Relaxed surfaces of MgZrSn2Cu2 (P-4m2)

Miller indices refer to the conventional cell with roughly a = 4.4 Å, c = 6.2 Å. A slab's termination, or an adsorbate's site, needn't be the most stable one. Unless it was free, the lattice is the bulk crystal's, which may come from another functional.

A (001) slab (8 Cu, 4 Mg, 8 Sn and 4 Zr atoms), relaxed in RPBE with the first 17 atoms held:
24
Lattice="6.2776 0 0 0 6.2776 0 0 0 27.6847" pbc="T T F"
Cu 4.708 1.569 6.553
Sn 0.011 3.149 7.817
Mg 3.023 3.254 7.827
Mg 0.116 6.162 7.827
Sn 3.128 6.267 7.817
Cu 1.569 1.569 9.422
Cu 4.708 4.708 9.422
Sn 0 0 11.007
Zr 3.139 0 11.007
Zr 0 3.139 11.007
Sn 3.139 3.139 11.007
Cu 4.708 1.569 12.592
Cu 1.569 4.708 12.592
Mg 0 0 14.178
Sn 3.139 0 14.178
Sn 0 3.139 14.178
Mg 3.139 3.139 14.178
Cu 1.569 1.569 15.739
Cu 4.708 4.708 15.739
Zr 3.252 0.113 17.251
Zr 6.165 3.026 17.251
Sn 6.252 0.026 17.479
Sn 3.165 3.113 17.479
Cu 1.569 4.708 18.668

A (001) slab with H added as an adsorbate (8 Cu, 1 H, 4 Mg, 8 Sn and 4 Zr atoms), relaxed in RPBE with the first 17 atoms held:
25
Lattice="6.2776 0 0 0 6.2776 0 0 0 27.6847" pbc="T T F"
Cu 4.708 1.569 6.553
Sn 0.011 3.149 7.817
Mg 3.023 3.254 7.827
Mg 0.116 6.162 7.827
Sn 3.128 6.267 7.817
Cu 1.569 1.569 9.422
Cu 4.708 4.708 9.422
Sn 0 0 11.007
Zr 3.139 0 11.007
Zr 0 3.139 11.007
Sn 3.139 3.139 11.007
Cu 4.708 1.569 12.592
Cu 1.569 4.708 12.592
Mg 0 0 14.178
Sn 3.139 0 14.178
Sn 0 3.139 14.178
Mg 3.139 3.139 14.178
Cu 1.557 1.562 15.753
Cu 4.701 4.696 15.753
Zr 3.177 0.038 17.273
Zr 6.137 2.998 17.338
Sn 6.245 0.017 17.435
Sn 3.156 3.106 17.435
Cu 1.477 4.616 18.716
H 0.372 3.511 19.236

A (001) slab with H added as an adsorbate (8 Cu, 1 H, 4 Mg, 8 Sn and 4 Zr atoms), relaxed in RPBE with the first 17 atoms held:
25
Lattice="6.2776 0 0 0 6.2776 0 0 0 27.6847" pbc="T T F"
Cu 1.569 4.708 6.502
Sn 6.251 0.026 7.696
Sn 3.165 3.112 7.696
Zr 3.253 0.114 7.922
Zr 6.164 3.025 7.922
Cu 1.569 1.569 9.42
Cu 4.708 4.708 9.42
Mg 0 0 11.006
Sn 3.139 0 11.006
Sn 0 3.139 11.006
Mg 3.139 3.139 11.006
Cu 4.708 1.569 12.592
Cu 1.569 4.708 12.592
Sn 0 0 14.178
Zr 3.139 0 14.178
Zr 0 3.139 14.178
Sn 3.139 3.139 14.178
Cu 1.543 1.526 15.791
Cu 4.752 4.734 15.791
Sn 3.206 0.028 17.277
Sn 6.25 3.072 17.277
Mg 3.122 3.155 17.457
Mg 0.324 5.953 17.804
Cu 4.904 1.373 18.747
H 5.933 0.345 19.472
